Relaxed crystal structures

Nd2Al3Si (Pmm2), relaxed in r2SCAN:
{"group": "Pmm2", "cell": {"a": 4.26, "b": 4.312, "c": 7.465}, "sites": [["Nd", "1a", 0, 0, 0], ["Nd", "1b", 0, 0.5, 0.4861], ["Al", "1c", 0.5, 0, 0.3237], ["Al", "1c", 0.5, 0, 0.6619], ["Al", "1d", 0.5, 0.5, 0.8312], ["Si", "1d", 0.5, 0.5, 0.1593]]}

Nd2Al3Si (P6/mmm), relaxed in r2SCAN:
{"group": "P6/mmm", "cell": {"a": 8.611, "c": 4.283}, "sites": [["Nd", "1a", 0, 0, 0], ["Nd", "3f", 0.5, 0, 0], ["Si", "2d", "1/3", "2/3", 0.5], ["Al", "6m", 0.1696, 0.3392, 0.5]]}

Ca2Al3Si (P6/mmm), relaxed in r2SCAN:
{"group": "P6/mmm", "cell": {"a": 8.622, "c": 4.443}, "sites": [["Ca", "1a", 0, 0, 0], ["Ca", "3f", 0.5, 0, 0], ["Si", "2d", "1/3", "2/3", 0.5], ["Al", "6m", 0.1698, 0.3396, 0.5]]}

Sr2Al3Si (Pmm2), relaxed in r2SCAN:
{"group": "Pmm2", "cell": {"a": 4.379, "b": 4.814, "c": 7.58}, "sites": [["Sr", "1a", 0, 0, 0], ["Sr", "1c", 0.5, 0, 0.491], ["Al", "1b", 0, 0.5, 0.3261], ["Al", "1b", 0, 0.5, 0.6646], ["Al", "1d", 0.5, 0.5, 0.8336], ["Si", "1d", 0.5, 0.5, 0.1606]]}

Y2Al3Si (P6/mmm), no spin, relaxed in r2SCAN:
{"group": "P6/mmm", "cell": {"a": 8.503, "c": 4.064}, "sites": [["Y", "1a", 0, 0, 0], ["Y", "3f", 0.5, 0, 0], ["Si", "2d", "1/3", "2/3", 0.5], ["Al", "6m", 0.1694, 0.3388, 0.5]]}
